Relaxed structures from a DFT study of gaseous Zr(SH); name: (sulfanyl)zirconium

They can include metastable forms and fragments. An ion may have rearranged or come apart. Learned potentials proposed many of the starting structures.

The neutral form of Zr(SH) (1 H, 1 S and 1 Zr atoms, quartet), relaxed in ωB97X-D3(BJ):
3
pbc="F F F"
Zr 0.534 -1.168 1.196
S -0.762 0.268 -0.268
H 0.228 0.9 -0.928

The cation of Zr(SH) (1 H, 1 S and 1 Zr atoms, charge +1, triplet), relaxed in ωB97X-D3(BJ):
3
pbc="F F F"
Zr 0.534 -1.08 1.09
S -0.813 0.262 -0.253
H 0.28 0.818 -0.837

The anion of Zr(SH) (1 H, 1 S and 1 Zr atoms, charge -1, singlet), relaxed in ωB97X-D3(BJ):
3
pbc="F F F"
Zr 0.111 0.065 -0.718
S -0.016 1.677 0.825
H -0.095 -1.742 -0.107
